Relaxed structures: amorphous C60B40 at 2.597 g/cm³

A learned potential made each cell by melting and quenching, and DFT then relaxed it at 0 K.

A cell of the glass, at a fixed density (40 B and 60 C atoms), relaxed in r2SCAN+rVV10:
100
Lattice="9.0339 0 0 0 9.0339 0 0 0 9.0339" pbc="T T T"
C 5.669 2.47 0.166
B 2.423 7.424 0.323
B 5.609 0.2 0.549
C 4.243 2.755 0.543
B 9.01 8.244 0.506
B 8.344 5.565 0.563
C 5.138 7.717 0.593
C 4.374 4.334 0.841
B 5.91 4.744 0.795
C 7.51 8.654 1.064
C 6.904 5.888 1.241
C 3.717 7.486 1.222
B 1.992 4.966 1.274
C 1.242 7.901 1.265
C 8.058 2.043 1.453
B 6.521 2.552 1.509
C 6.449 7.431 1.501
C 2.462 1.09 1.569
C 3.839 1.839 1.743
C 0.472 5.422 1.695
C 8.029 0.643 2.015
B 4.936 0.739 2.019
C 3.429 4.791 2
B 2.593 8.579 2.066
B 3.918 6.305 2.219
B 0.62 6.905 2.311
B 1.323 1.782 2.407
C 0.069 2.763 2.374
C 6.272 3.629 2.528
B 7.05 4.957 2.572
B 0.355 4.264 2.72
C 6.068 7.713 3.003
C 5.416 0.007 3.24
C 8.69 0.503 3.202
B 3.673 2.41 3.176
C 3.76 3.985 3.28
C 5.237 3.883 3.515
C 4.96 6.665 3.474
C 0.258 1.801 3.596
B 7.416 7.195 3.743
C 2.617 8.179 3.734
B 8.869 8.093 3.793
C 7.306 5.63 3.944
C 1.259 7.489 3.926
C 3.613 7.033 3.992
B 5.778 5.467 4.147
C 1.502 6.159 4.246
C 0.76 4.897 4.282
C 2.874 5.969 4.443
C 3.736 1.631 4.452
B 5.024 0.666 4.569
C 3.244 4.57 4.686
B 3.183 0.18 4.874
C 8.4 4.999 4.883
B 0.057 2.4 5.05
B 1.786 3.965 4.993
C 5.532 3.966 4.966
C 7.873 7.651 5.269
B 6.785 3.156 5.49
C 8.174 3.697 5.53
C 4.386 4.455 5.645
C 6.941 1.639 5.815
B 3.005 1.915 5.762
B 7.88 6.163 5.767
C 5.845 0.613 5.939
C 1.61 2.672 5.87
C 8.253 1.216 5.976
B 6.615 8.271 6.197
B 8.329 8.714 6.277
B 3.255 0.264 6.6
B 0.625 1.641 6.607
C 5.099 1.168 7.143
C 3.876 1.837 7.101
C 4.555 4.938 7.05
B 8.651 3.923 7.247
C 7.126 5.866 7.152
C 0.985 3.105 7.279
B 4.31 6.457 7.42
B 6.054 4.754 7.503
C 6.529 7.268 7.501
B 2.846 7.27 7.6
C 7.512 8.43 7.646
B 1.087 0.222 7.709
B 0.446 6.597 7.838
C 8.433 5.474 7.91
C 9.01 8.084 7.852
C 2.537 8.784 7.855
B 2.139 3.474 8.202
C 1.872 6.243 8.163
B 0.675 1.759 8.339
C 7.753 3.176 8.294
C 5.332 7.148 8.321
C 5.767 1.194 8.443
C 3.273 2.385 8.393
B 3.754 4.648 8.456
B 7.204 0.552 8.649
C 6.436 3.66 8.592
C 2.255 4.934 8.736
C 8.278 1.973 8.946
B 2.29 1.086 8.961

A cell of the glass, at a fixed density (40 B and 60 C atoms), relaxed in r2SCAN+rVV10:
100
Lattice="9.0339 0 0 0 9.0339 0 0 0 9.0339" pbc="T T T"
C 3.9 8.496 0.284
C 5.738 5.678 0.614
B 2.818 0.408 0.769
C 2.841 2.1 0.759
B 0.269 0.622 0.936
B 6.761 0.863 0.874
B 4.45 2.35 0.856
B 3.251 5.695 0.887
C 8.403 6.144 0.91
C 1.918 4.924 1.055
C 0.408 2.32 1.185
C 7.122 3.575 1.3
C 4.606 5.086 1.35
B 7.144 5.268 1.455
B 0.752 5.809 1.529
B 4.781 8.77 1.525
C 7.881 0.06 1.572
C 5.421 1.296 1.666
B 8.213 7.565 1.681
C 1.804 2.451 1.756
C 1.8 0.084 1.896
B 5.866 2.915 1.926
B 8.428 3.127 2.047
C 4.588 3.751 2.013
B 5.619 6.271 2.118
B 2.055 3.894 2.363
B 2.084 7.698 2.532
C 4.958 7.674 2.599
C 1.778 1.325 2.695
C 1.003 6.613 2.887
C 3.488 3.684 3.039
C 3.479 7.216 3.037
B 7.818 0.269 3.144
C 6.737 5.579 3.088
C 8.678 7.275 3.187
B 5.448 1.392 3.316
C 8.726 3.704 3.441
C 1.092 4.199 3.697
B 3.223 2.27 3.806
C 7.742 6.31 3.812
B 5.662 8.333 3.839
B 6.326 4.323 3.937
C 1.574 5.677 3.928
C 3.089 5.922 3.947
C 6.592 0.614 3.954
C 3.898 4.736 4.039
C 1.641 1.525 4.051
C 8.856 8.569 4.056
C 7.618 3.558 4.373
B 1.272 0.049 4.539
C 4.385 1.667 4.479
B 1.614 3.043 4.609
B 3.451 7.56 4.602
C 5.008 4.489 4.911
C 4.892 8.024 5.116
C 8.05 6.039 5.2
B 1.953 6.477 5.314
C 2.119 8.071 5.288
B 6.925 1.15 5.404
B 4.424 0.437 5.492
B 4.854 2.907 5.515
B 8.143 4.573 5.541
C 8.476 8.389 5.474
B 7.53 2.863 5.791
C 2.223 3.337 5.972
C 5.278 5.517 6.024
C 8.514 7.064 6.035
B 5.501 7.06 6.117
C 7.967 0.419 6.228
C 6.136 2.319 6.28
B 0.925 2.807 6.64
C 3.486 2.967 6.564
C 8.614 3.624 6.639
C 2.277 5.989 6.749
B 2.673 8.413 6.682
C 3.859 0.438 6.925
B 2.336 4.462 7.163
C 5.06 5.182 7.357
C 3.619 1.805 7.546
C 8.639 6.993 7.529
B 4.338 3.86 7.618
C 5.871 7.489 7.645
C 7.981 0.45 7.732
C 6.046 2.107 7.7
C 2.368 7.146 7.669
B 7.375 7.981 7.767
C 1.073 1.857 7.935
B 0.902 7.959 7.883
B 4.645 8.535 7.958
C 8.43 4.04 8.086
C 0.4 0.439 8.276
C 5.568 6.139 8.32
C 4.802 2.539 8.353
B 8.501 5.691 8.444
C 7.065 1.455 8.46
C 2.486 1.853 8.46
B 1.609 4.179 8.76
C 0.528 2.995 8.853
B 7.532 3.089 8.913
B 3.215 7.099 9.005

A cell of the glass, at a fixed density (40 B and 60 C atoms), relaxed in r2SCAN+rVV10:
100
Lattice="9.0339 0 0 0 9.0339 0 0 0 9.0339" pbc="T T T"
C 5.499 1.861 0.049
B 1.867 4.322 0.239
C 2.894 1.328 0.44
B 7.04 1.746 0.404
C 4.023 5.593 0.546
C 4.609 8.553 0.484
C 1.548 1.808 0.615
C 6.481 4.581 0.658
B 5.356 7.252 0.74
C 0.765 7.278 0.826
C 8.956 8.513 0.804
C 5.438 0.655 0.868
B 6.039 3.123 0.976
B 8.928 3.599 1.241
B 3.47 0.33 1.421
C 0.966 4.675 1.384
B 0.257 6.002 1.562
C 7.862 8.549 1.722
B 1.992 7.399 1.872
B 6.664 0.586 2.044
B 0.858 1.74 1.988
C 7.123 2.133 2
B 6.798 5.312 2.022
C 3.875 5.609 1.991
B 7.345 7.197 2.226
C 5.794 6.871 2.257
C 2.352 8.813 2.311
C 8.541 2.667 2.354
B 2.063 4.673 2.47
C 5.813 2.885 2.568
C 8.142 5.978 2.564
C 2.729 6.231 2.606
B 5.226 5.435 2.832
C 1.272 0.548 2.919
B 8.92 8.72 3.005
C 2.45 3.601 3.444
B 6.268 4.2 3.366
C 4.792 2.387 3.458
B 5.59 7.817 3.531
C 6.24 0.223 3.658
C 8.818 3.155 3.779
C 3.742 3.307 4.148
C 1.198 3.84 4.09
B 7.97 5.676 4.085
B 2.812 6.508 4.141
B 5.039 1.024 4.204
C 7.671 4.11 4.272
C 8.685 8.09 4.339
B 4.798 4.556 4.52
B 7.81 0.572 4.601
B 1.374 0.934 4.631
C 8.934 1.866 4.697
C 4.866 7.22 4.794
C 4.067 5.901 4.884
C 7.803 6.969 4.986
C 0.877 8.414 5.144
C 1.868 7.258 5.208
B 6.311 7.563 5.313
C 4.095 0.629 5.417
C 1.19 4.499 5.428
C 3.361 2.821 5.549
B 6.881 3.883 5.483
C 2.767 1.408 5.586
B 3.953 8.17 5.574
B 1.099 5.988 5.874
C 5.572 4.079 6.032
C 8.802 2.342 6.075
C 7.667 0.373 6.229
B 3.504 5.994 6.346
B 2.442 3.843 6.371
B 0.46 3.639 6.474
C 2.902 7.445 6.467
B 0.264 8.861 6.476
B 5.142 0.659 6.65
B 4.583 2.946 6.576
B 8.087 7.011 6.617
C 6.379 8.651 6.617
C 8.094 1.552 6.979
C 2.25 1.372 7.069
C 0.369 6.416 7.249
C 1.681 2.707 7.318
B 4.97 4.751 7.282
C 3.402 4.82 7.35
C 6.816 7.534 7.466
C 1.289 0.22 7.564
C 4.783 1.843 7.73
C 8.769 4.149 7.705
C 2.33 8.027 7.768
C 8.482 5.43 7.952
C 3.387 1.321 8.094
C 8.225 1.749 8.445
B 1.253 7.117 8.354
C 6.387 6.871 8.631
B 3.433 8.783 8.579
C 1.321 2.945 8.703
C 3.042 5.088 8.734
C 8.795 3.14 8.773
B 5.437 5.37 8.775
B 7.274 5.613 8.848
B 0.426 0.669 8.902

A cell of the glass, at a fixed density (40 B and 60 C atoms), relaxed in r2SCAN+rVV10:
100
Lattice="9.0339 0 0 0 9.0339 0 0 0 9.0339" pbc="T T T"
C 7.552 2.041 0.079
C 2.148 3.365 0.053
C 4.559 6.945 0.135
C 4.447 0.814 0.306
B 9.025 2.373 0.346
C 6.729 6.593 0.536
B 5.731 8.982 0.613
B 5.319 2.984 0.904
C 0.195 8.381 0.867
C 0.043 4.393 0.972
C 7.581 4.42 1.035
B 4.118 4.725 1.018
B 2.664 5.875 0.965
B 1.515 0.243 1.078
C 6.869 2.994 1.114
C 2.12 2.624 1.322
C 4.184 6.246 1.298
C 0.913 1.815 1.516
B 3.799 1.012 1.783
C 6.722 6.626 1.916
C 4.34 3.529 2.004
C 2.721 8.858 1.994
C 0.632 4.944 2.055
C 5.761 8.812 2.133
C 3.205 2.545 2.191
C 1.984 5.305 2.221
C 8.584 8.154 2.15
B 7.213 5.19 2.413
C 5.765 7.512 2.546
B 6.484 2.845 2.708
B 4.406 6.797 2.793
C 3.055 7.817 2.839
B 0.084 1.521 2.879
B 8.087 6.872 2.919
C 8.293 0.214 2.958
C 4.951 0.682 2.981
B 4.902 4.424 3.132
C 8.783 5.397 3.119
C 6.394 4.295 3.403
B 3.602 0.161 3.541
C 5.711 1.75 3.529
C 2.604 5.048 3.458
B 2.66 2.397 3.681
B 2.262 6.8 3.664
C 3.986 5.55 3.777
C 8.91 2.265 4.316
C 2.275 3.794 4.254
C 7.754 8.869 4.323
C 2.638 1.003 4.427
C 8.972 4.84 4.425
C 7.774 7.409 4.386
B 0.771 3.539 4.495
B 0.129 6.71 4.58
B 6.515 4.857 4.811
B 5.838 1.998 5.019
C 1.525 7.346 4.951
B 1.597 -0.001 5.196
B 8.654 0.813 5.222
B 7.591 2.32 5.285
B 4.22 5.66 5.3
C 8.071 5.144 5.438
B 7.115 6.456 5.364
B 6.907 0.616 5.488
B 2.732 3.918 5.728
C 5.67 5.699 5.714
B 3.116 1.305 5.919
B 0.268 2.179 6.133
B 4.885 2.731 6.206
C 2.99 5.377 6.229
B 1.809 6.404 6.201
C 0.788 0.709 6.368
B 5.383 0.994 6.508
C 3.228 2.748 6.534
C 8.062 2.999 6.628
C 3.958 0.244 6.676
C 8.153 4.53 6.781
C 6.506 6.402 6.793
C 6.581 0.061 7.036
B 4.356 7.889 7.05
C 5.93 7.689 7.344
C 5.575 2.438 7.508
C 7.187 5.345 7.609
B 7.087 2.497 7.722
B 0.347 4.905 7.749
B 3.289 5.43 7.714
C 1.105 6.335 7.655
C 0.766 0.225 7.788
B 3.267 2.811 8.103
C 3.634 6.974 8.111
B 3.471 0.379 8.203
B 7.293 0.51 8.393
B 0.876 7.66 8.525
C 1.959 0.204 8.574
C 4.663 2.308 8.686
C 2.223 6.681 8.682
C 8.664 8.929 8.702
C 0.698 3.728 8.811
C 3.159 4.501 8.921
C 5.868 7.545 8.87
C 7.152 5.385 8.978

A cell of the glass, at a fixed density (40 B and 60 C atoms), relaxed in r2SCAN+rVV10:
100
Lattice="9.0339 0 0 0 9.0339 0 0 0 9.0339" pbc="T T T"
C 3.425 2.746 0.117
B 8.053 1.57 0.225
B 4.933 2.43 0.333
B 3.148 0.903 0.396
C 0.493 2.078 0.42
C 3.891 6.715 0.383
C 1.127 4.906 0.48
C 0.551 7.776 0.452
B 6.174 8.578 0.563
C 4.919 5.803 0.653
C 7.427 0.386 0.956
C 2.605 3.418 1.131
C 7.749 6.052 1.072
B 8.858 3.319 1.244
B 1.826 8.257 1.203
B 8.761 8.794 1.254
B 0.113 6.562 1.425
C 3.036 7.202 1.464
B 1.294 2.603 1.743
C 5.07 1.744 1.816
B 6.251 0.726 1.911
C 3.649 0.996 1.928
C 1.101 5.444 1.884
B 3.31 4.511 1.986
C 5.578 8.326 2.042
B 5.438 5.468 2.138
C 7.097 5.408 2.178
C 2.55 5.908 2.237
B 3.906 8.455 2.203
C 0.867 0.005 2.306
C 7.856 4.062 2.253
B 5.485 3.024 2.6
B 0.449 4.125 2.654
C 1.256 1.361 2.832
C 7.068 3.018 2.848
C 4.587 4.258 2.851
B 6.004 7.094 2.902
C 2.722 1.451 3.014
C 7.712 1.951 3.448
B 0.762 7.894 3.359
C 7.35 6.314 3.46
B 4.989 8.424 3.532
B 2.778 6.178 3.742
C 8.579 6.999 3.768
C 0.179 1.958 3.878
B 4.735 6.65 3.874
C 3.254 2.076 4.128
C 0.702 3.418 4.069
B 3.441 7.908 4.242
B 6.961 0.984 4.337
B 4.211 4.873 4.263
C 1.951 7.489 4.285
C 5.485 0.539 4.508
B 2.215 3.415 4.555
B 4.699 1.932 4.686
B 6.831 5.451 4.655
C 2.725 4.949 4.86
C 5.352 5.738 5.006
C 0.165 1.096 5.102
C 7.983 0.455 5.337
C 0.12 4.18 5.312
B 8.917 6.908 5.294
C 7.66 4.449 5.376
C 2.539 2.115 5.469
B 1.23 5.331 5.613
C 1.433 7.038 5.656
C 3.945 8.207 5.768
C 5.179 8.956 5.777
B 1.42 1.162 5.941
C 4.786 2.775 5.991
B 2.705 5.849 6.28
C 4.91 5.931 6.322
C 3.532 2.529 6.443
C 7.089 3.657 6.368
C 7.945 7.276 6.432
C 7.512 8.594 6.369
B 0.344 3.271 6.617
C 3.954 6.937 6.65
C 5.713 3.453 6.937
B 1.202 7.875 6.992
B 6.116 8.849 6.995
C 7.986 2.904 7.124
B 3.172 8.981 7.066
C 1.607 0.304 7.236
C 1.801 5.042 7.274
B 5.411 4.93 7.355
C 1.544 3.573 7.517
B 2.907 2.899 7.756
B 8.111 6.616 7.779
B 4.056 7.537 8.139
C 7.296 2.318 8.206
C 5.952 2.645 8.217
C 0.611 7.029 8.197
C 3.972 0.093 8.324
C 1.251 5.733 8.338
C 5.411 8.596 8.301
B 1.552 0.877 8.723
C 5.885 5.537 8.673
C 7.237 5.963 8.838
B 0.978 3.495 8.923

A cell of the glass, at a fixed density (40 B and 60 C atoms), relaxed in r2SCAN+rVV10:
100
Lattice="9.0339 0 0 0 9.0339 0 0 0 9.0339" pbc="T T T"
B 1.374 6.199 0.014
C 7.298 0.55 0.114
C 3.688 1.286 0.165
C 3.844 6.389 0.227
B 8.728 7.306 0.34
C 4.565 7.633 0.276
B 2.093 3.444 0.578
B 6.124 7.272 0.746
C 6.262 4.722 0.793
C 0.043 5.825 0.796
B 3.759 8.922 0.881
B 0.314 1.803 0.964
C 7.283 3.642 1.012
B 8.708 4.331 1.012
C 2.701 6.239 1.096
C 4.13 2.218 1.173
C 3.465 3.407 1.339
C 0.585 8.249 1.342
C 0.776 3.283 1.367
B 2.132 7.696 1.36
B 6.679 0.764 1.506
C 6.428 5.901 1.489
B 5.346 1.748 1.931
C 0.505 0.605 1.957
B 0.438 6.728 2.011
B 6.959 2.44 2.103
C 2.935 8.778 2.232
C 3.924 4.296 2.335
C 3.249 5.587 2.367
B 8.024 0.966 2.668
C 7.155 6.083 2.748
B 6.35 8.618 2.671
C 1.795 0.591 2.815
B 0.624 3.5 2.933
C 7.169 7.379 3.194
B 5.7 2.639 3.287
C 4.852 3.912 3.324
B 3.845 6.666 3.381
C 0.917 6.242 3.452
C 3.723 8.243 3.456
C 2.367 5.759 3.577
C 4.821 1.433 3.697
B 2.17 1.807 3.699
C 5.137 8.985 3.673
B 7.227 2.121 3.846
C 0.166 4.973 3.781
C 7.776 5.115 3.774
C 0.994 2.673 4.094
B 0.448 7.604 4.174
C 1.402 8.932 4.213
C 8.012 1.035 4.442
C 3.611 1.907 4.506
B 5.397 4.74 4.484
C 7.862 7.604 4.515
B 3.768 3.556 4.612
C 4.704 6.159 4.571
C 2.564 4.609 4.74
C 2.803 8.569 4.788
B 0.565 1.233 4.88
B 1.018 4.072 4.884
C 6.941 4.689 4.898
B 3.106 6.152 4.925
C 5.693 8.704 5.068
C 7.348 8.904 5.195
B 7.522 6.25 5.444
B 5.458 7.16 5.444
C 3.385 0.696 5.645
C 2.592 7.344 5.646
B 4.129 4.964 5.668
C 4.801 0.272 6.035
B 7.583 3.818 6.083
C 0.111 4.08 6.34
C 0.968 1.513 6.414
C 7.775 0.001 6.655
C 8.283 6.354 6.755
C 2.35 0.872 6.9
C 0.271 5.417 6.908
C 5.316 6.756 6.892
C 2.023 7.235 6.861
B 1.003 2.985 6.956
C 4.606 5.6 7.035
B 8.806 1.029 7.267
C 6.801 3.241 7.293
C 5.212 0.331 7.364
B 7.962 7.685 7.428
C 1.597 5.858 7.467
B 1.833 8.532 7.632
B 6.701 0.067 7.771
C 5.537 2.959 7.92
B 2.593 4.722 7.88
B 5.152 7.869 7.889
B 2.817 1.849 8.049
C 2.112 3.259 8.016
B 4.811 1.613 8.098
C 4.015 5.263 8.337
C 8.42 1.488 8.736
B 7.494 2.9 8.657
B 5.234 4.288 8.768
C 1.213 7.997 8.994
C 7.339 7.983 8.955
